Relaxed structures from a DFT study of Si2H6 adsorbed on Ru(0001) precovered with 11.8 Si per nm²

They can include metastable forms and reference structures, such as a clean host or a free molecule. Learned potentials proposed many of the starting structures, and made any amorphous part.

A slab (H6Ru64Si14), relaxed in rev-vdW-DF2 with the first 32 atoms held:
84
Lattice="10.8425 0 0 -5.4212 9.3898 0 0 0 27.5" pbc="T T F"
Ru 0 1.565 6
Ru 2.711 1.565 6
Ru 5.421 1.565 6
Ru 8.132 1.565 6
Ru -1.355 3.912 6
Ru 1.355 3.912 6
Ru 4.066 3.912 6
Ru 6.777 3.912 6
Ru -2.711 6.26 6
Ru 0 6.26 6
Ru 2.711 6.26 6
Ru 5.421 6.26 6
Ru -4.066 8.607 6
Ru -1.355 8.607 6
Ru 1.355 8.607 6
Ru 4.066 8.607 6
Ru 1.355 0.783 8.138
Ru 4.066 0.783 8.138
Ru 6.777 0.783 8.138
Ru 9.487 0.783 8.138
Ru 0 3.13 8.138
Ru 2.711 3.13 8.138
Ru 5.421 3.13 8.138
Ru 8.132 3.13 8.138
Ru -1.355 5.477 8.138
Ru 1.355 5.477 8.138
Ru 4.066 5.477 8.138
Ru 6.777 5.477 8.138
Ru -2.711 7.825 8.138
Ru 0 7.825 8.138
Ru 2.711 7.825 8.138
Ru 5.421 7.825 8.138
Ru 0.004 1.57 10.212
Ru 2.721 1.579 10.235
Ru 5.436 1.557 10.248
Ru 8.122 1.568 10.224
Ru -1.352 3.904 10.24
Ru 1.367 3.902 10.222
Ru 6.777 3.903 10.232
Ru -2.707 6.278 10.211
Ru -0.001 6.273 10.228
Ru 2.721 6.259 10.236
Ru 4.098 8.575 10.246
Ru 4.067 3.917 10.277
Ru 5.398 6.284 10.259
Ru -4.085 8.574 10.251
Ru -1.338 8.588 10.266
Ru 1.349 8.597 10.301
Ru 1.361 0.803 12.3
Ru 4.053 0.785 12.333
Ru 9.483 0.805 12.279
Ru 1.319 5.447 12.316
Ru -1.398 5.465 12.328
Ru 6.809 5.465 12.315
Ru 6.79 0.796 12.435
Ru 0.009 3.092 12.376
Ru 5.432 3.13 12.398
Ru 8.155 3.134 12.413
Ru -2.711 7.832 12.386
Ru 2.726 7.816 12.435
Ru 2.677 3.115 12.452
Ru 4.05 5.466 12.496
Ru -0.018 7.797 12.614
Ru 5.437 7.818 12.879
Si 5.357 1.55 14.297
Si 1.326 2.185 14.327
Si 9.499 2.233 14.3
Si -2.728 4.754 14.301
Si -0.119 5.909 14.307
Si 2.438 6.136 14.327
Si 4.081 3.844 14.408
Si 5.683 5.846 14.385
Si 1.483 8.655 14.435
Si -1.404 8.765 14.372
Si -3.852 8.956 14.358
Si 3.915 9.033 14.371
H 6.916 2.594 16.412
H -0.425 3.924 17.089
H 8.255 1.077 17.745
Si 7.636 2.438 17.718
H -2.157 5.459 17.833
Si -1.573 4.097 18.029
H 6.619 2.522 18.811
H -1.057 3.996 19.429

A slab (H6Ru64Si14), relaxed in rev-vdW-DF2 with the first 32 atoms held:
84
Lattice="10.8425 0 0 -5.4212 9.3898 0 0 0 27.5" pbc="T T F"
Ru 0 1.565 6
Ru 2.711 1.565 6
Ru 5.421 1.565 6
Ru 8.132 1.565 6
Ru -1.355 3.912 6
Ru 1.355 3.912 6
Ru 4.066 3.912 6
Ru 6.777 3.912 6
Ru -2.711 6.26 6
Ru 0 6.26 6
Ru 2.711 6.26 6
Ru 5.421 6.26 6
Ru -4.066 8.607 6
Ru -1.355 8.607 6
Ru 1.355 8.607 6
Ru 4.066 8.607 6
Ru 1.355 0.783 8.138
Ru 4.066 0.783 8.138
Ru 6.777 0.783 8.138
Ru 9.487 0.783 8.138
Ru 0 3.13 8.138
Ru 2.711 3.13 8.138
Ru 5.421 3.13 8.138
Ru 8.132 3.13 8.138
Ru -1.355 5.477 8.138
Ru 1.355 5.477 8.138
Ru 4.066 5.477 8.138
Ru 6.777 5.477 8.138
Ru -2.711 7.825 8.138
Ru 0 7.825 8.138
Ru 2.711 7.825 8.138
Ru 5.421 7.825 8.138
Ru 0.004 1.57 10.212
Ru 2.722 1.579 10.236
Ru 5.435 1.555 10.245
Ru 8.122 1.569 10.223
Ru -1.352 3.904 10.241
Ru 1.367 3.901 10.222
Ru 6.778 3.902 10.23
Ru -2.706 6.278 10.21
Ru -0.004 6.272 10.231
Ru 2.722 6.257 10.239
Ru 4.099 8.576 10.244
Ru 4.066 3.92 10.28
Ru 5.394 6.282 10.261
Ru -4.084 8.575 10.25
Ru -1.339 8.589 10.264
Ru 1.35 8.596 10.299
Ru 1.361 0.802 12.3
Ru 4.057 0.786 12.338
Ru 9.484 0.806 12.28
Ru 1.313 5.445 12.315
Ru -1.4 5.464 12.333
Ru 6.807 5.465 12.31
Ru 6.791 0.796 12.429
Ru 0.008 3.093 12.377
Ru 5.435 3.127 12.388
Ru 8.155 3.132 12.411
Ru -2.71 7.832 12.384
Ru 2.729 7.821 12.428
Ru 2.678 3.114 12.457
Ru 4.047 5.467 12.521
Ru -0.017 7.798 12.605
Ru 5.44 7.821 12.883
Si 5.373 1.55 14.305
Si 1.33 2.18 14.324
Si 9.502 2.239 14.306
Si -2.737 4.744 14.305
Si -0.138 5.923 14.318
Si 2.409 6.165 14.307
Si 4.104 3.823 14.4
Si 5.697 5.851 14.381
Si 1.488 8.655 14.431
Si -1.401 8.757 14.371
Si -3.849 8.956 14.361
Si 3.922 9.039 14.372
H 4.262 6.887 16.51
H 1.522 4.221 16.892
Si 3.405 6.705 17.735
H 2.296 7.704 17.684
H 3.658 3.517 17.816
Si 2.558 4.521 17.928
H 4.267 7 18.922
H 1.926 4.39 19.278

A slab (H6Ru64Si14), relaxed in rev-vdW-DF2 with the first 32 atoms held:
84
Lattice="10.8425 0 0 -5.4212 9.3898 0 0 0 27.5" pbc="T T F"
Ru 0 1.565 6
Ru 2.711 1.565 6
Ru 5.421 1.565 6
Ru 8.132 1.565 6
Ru -1.355 3.912 6
Ru 1.355 3.912 6
Ru 4.066 3.912 6
Ru 6.777 3.912 6
Ru -2.711 6.26 6
Ru 0 6.26 6
Ru 2.711 6.26 6
Ru 5.421 6.26 6
Ru -4.066 8.607 6
Ru -1.355 8.607 6
Ru 1.355 8.607 6
Ru 4.066 8.607 6
Ru 1.355 0.783 8.138
Ru 4.066 0.783 8.138
Ru 6.777 0.783 8.138
Ru 9.487 0.783 8.138
Ru 0 3.13 8.138
Ru 2.711 3.13 8.138
Ru 5.421 3.13 8.138
Ru 8.132 3.13 8.138
Ru -1.355 5.477 8.138
Ru 1.355 5.477 8.138
Ru 4.066 5.477 8.138
Ru 6.777 5.477 8.138
Ru -2.711 7.825 8.138
Ru 0 7.825 8.138
Ru 2.711 7.825 8.138
Ru 5.421 7.825 8.138
Ru 0.004 1.57 10.212
Ru 2.721 1.579 10.235
Ru 5.436 1.557 10.248
Ru 8.122 1.568 10.224
Ru -1.352 3.904 10.24
Ru 1.367 3.902 10.222
Ru 6.777 3.903 10.232
Ru -2.707 6.278 10.211
Ru -0.002 6.272 10.228
Ru 2.721 6.258 10.236
Ru 4.098 8.575 10.246
Ru 4.067 3.917 10.277
Ru 5.398 6.284 10.259
Ru -4.085 8.574 10.251
Ru -1.338 8.588 10.266
Ru 1.349 8.597 10.301
Ru 1.361 0.803 12.3
Ru 4.053 0.785 12.333
Ru 9.483 0.805 12.279
Ru 1.319 5.447 12.316
Ru -1.398 5.465 12.328
Ru 6.809 5.465 12.315
Ru 6.791 0.796 12.435
Ru 0.009 3.092 12.376
Ru 5.432 3.13 12.397
Ru 8.155 3.134 12.413
Ru -2.711 7.832 12.386
Ru 2.727 7.816 12.434
Ru 2.677 3.115 12.452
Ru 4.05 5.466 12.497
Ru -0.018 7.797 12.614
Ru 5.437 7.818 12.879
Si 5.358 1.55 14.297
Si 1.326 2.185 14.327
Si 9.5 2.233 14.3
Si -2.728 4.754 14.301
Si -0.119 5.909 14.307
Si 2.438 6.137 14.326
Si 4.082 3.842 14.408
Si 5.683 5.847 14.386
Si 1.483 8.655 14.435
Si -1.404 8.764 14.372
Si -3.852 8.956 14.358
Si 3.915 9.033 14.371
H 6.926 2.586 16.41
H -0.416 3.92 17.084
H 8.264 1.073 17.747
Si 7.646 2.434 17.717
H -2.148 5.455 17.827
Si -1.564 4.094 18.024
H 6.628 2.521 18.809
H -1.047 3.995 19.424

A slab (H6Ru64Si14), relaxed in rev-vdW-DF2 with the first 32 atoms held:
84
Lattice="10.8425 0 0 -5.4212 9.3898 0 0 0 27.5" pbc="T T F"
Ru 0 1.565 6
Ru 2.711 1.565 6
Ru 5.421 1.565 6
Ru 8.132 1.565 6
Ru -1.355 3.912 6
Ru 1.355 3.912 6
Ru 4.066 3.912 6
Ru 6.777 3.912 6
Ru -2.711 6.26 6
Ru 0 6.26 6
Ru 2.711 6.26 6
Ru 5.421 6.26 6
Ru -4.066 8.607 6
Ru -1.355 8.607 6
Ru 1.355 8.607 6
Ru 4.066 8.607 6
Ru 1.355 0.783 8.138
Ru 4.066 0.783 8.138
Ru 6.777 0.783 8.138
Ru 9.487 0.783 8.138
Ru 0 3.13 8.138
Ru 2.711 3.13 8.138
Ru 5.421 3.13 8.138
Ru 8.132 3.13 8.138
Ru -1.355 5.477 8.138
Ru 1.355 5.477 8.138
Ru 4.066 5.477 8.138
Ru 6.777 5.477 8.138
Ru -2.711 7.825 8.138
Ru 0 7.825 8.138
Ru 2.711 7.825 8.138
Ru 5.421 7.825 8.138
Ru 0.003 1.571 10.212
Ru 2.721 1.58 10.234
Ru 5.437 1.558 10.246
Ru 8.123 1.566 10.222
Ru -1.351 3.905 10.243
Ru 1.366 3.901 10.223
Ru 6.776 3.903 10.232
Ru -2.705 6.279 10.212
Ru -0.004 6.273 10.23
Ru 2.722 6.261 10.233
Ru 4.098 8.575 10.247
Ru 4.066 3.915 10.274
Ru 5.4 6.284 10.256
Ru -4.083 8.573 10.252
Ru -1.338 8.587 10.268
Ru 1.347 8.594 10.301
Ru 1.361 0.802 12.297
Ru 4.057 0.793 12.332
Ru 9.482 0.805 12.282
Ru 1.326 5.448 12.309
Ru -1.401 5.463 12.341
Ru 6.809 5.464 12.313
Ru 6.789 0.795 12.427
Ru 0.007 3.093 12.381
Ru 5.43 3.131 12.399
Ru 8.152 3.13 12.404
Ru -2.713 7.833 12.388
Ru 2.725 7.815 12.438
Ru 2.677 3.116 12.46
Ru 4.053 5.467 12.48
Ru -0.021 7.794 12.632
Ru 5.435 7.819 12.884
Si 5.375 1.559 14.306
Si 1.319 2.174 14.323
Si 9.491 2.236 14.304
Si 8.1 4.729 14.307
Si -0.083 5.88 14.297
Si 2.461 6.122 14.324
Si 4.077 3.866 14.411
Si 5.683 5.844 14.38
Si 1.479 8.658 14.431
Si -1.418 8.797 14.356
Si -3.859 8.959 14.362
Si 3.91 9.031 14.374
H 1.078 4.128 16.807
H -1.81 6.882 16.905
H 0.465 7.548 17.423
H -1.147 3.504 17.538
Si 0.017 4.395 17.829
Si -0.658 6.648 17.832
H 0.567 4.036 19.172
H -1.095 7.036 19.21

A slab (H6Ru64Si14), relaxed in rev-vdW-DF2 with the first 32 atoms held:
84
Lattice="10.8425 0 0 -5.4212 9.3898 0 0 0 27.5" pbc="T T F"
Ru 0 1.565 6
Ru 2.711 1.565 6
Ru 5.421 1.565 6
Ru 8.132 1.565 6
Ru -1.355 3.912 6
Ru 1.355 3.912 6
Ru 4.066 3.912 6
Ru 6.777 3.912 6
Ru -2.711 6.26 6
Ru 0 6.26 6
Ru 2.711 6.26 6
Ru 5.421 6.26 6
Ru -4.066 8.607 6
Ru -1.355 8.607 6
Ru 1.355 8.607 6
Ru 4.066 8.607 6
Ru 1.355 0.783 8.138
Ru 4.066 0.783 8.138
Ru 6.777 0.783 8.138
Ru 9.487 0.783 8.138
Ru 0 3.13 8.138
Ru 2.711 3.13 8.138
Ru 5.421 3.13 8.138
Ru 8.132 3.13 8.138
Ru -1.355 5.477 8.138
Ru 1.355 5.477 8.138
Ru 4.066 5.477 8.138
Ru 6.777 5.477 8.138
Ru -2.711 7.825 8.138
Ru 0 7.825 8.138
Ru 2.711 7.825 8.138
Ru 5.421 7.825 8.138
Ru 0.004 1.57 10.212
Ru 2.721 1.579 10.234
Ru 5.436 1.557 10.248
Ru 8.121 1.568 10.224
Ru -1.352 3.904 10.24
Ru 1.367 3.903 10.221
Ru 6.777 3.903 10.232
Ru -2.707 6.278 10.211
Ru -0.001 6.272 10.228
Ru 2.721 6.259 10.237
Ru 4.099 8.575 10.246
Ru 4.067 3.917 10.276
Ru 5.398 6.283 10.26
Ru -4.085 8.573 10.251
Ru -1.338 8.588 10.266
Ru 1.349 8.596 10.301
Ru 1.361 0.803 12.299
Ru 4.053 0.785 12.333
Ru 9.483 0.805 12.279
Ru 1.318 5.447 12.317
Ru -1.398 5.465 12.328
Ru 6.809 5.465 12.317
Ru 6.79 0.796 12.436
Ru 0.01 3.092 12.376
Ru 5.432 3.131 12.396
Ru 8.155 3.134 12.412
Ru -2.711 7.832 12.386
Ru 2.727 7.817 12.435
Ru 2.677 3.115 12.452
Ru 4.048 5.466 12.496
Ru -0.019 7.796 12.616
Ru 5.437 7.819 12.88
Si 5.356 1.552 14.296
Si 1.331 2.183 14.325
Si 9.503 2.235 14.295
Si -2.724 4.75 14.306
Si -0.122 5.903 14.31
Si 2.437 6.139 14.326
Si 4.084 3.842 14.409
Si 5.68 5.846 14.385
Si 1.484 8.654 14.434
Si -1.403 8.766 14.372
Si -3.852 8.957 14.358
Si 3.916 9.035 14.373
H 7.118 2.149 16.38
H -0.404 3.872 17.113
H -0.399 1.52 17.736
Si 7.487 2.732 17.711
H 6.869 4.089 17.809
Si -1.028 2.848 18.006
H 6.893 1.856 18.768
H -0.75 3.228 19.426
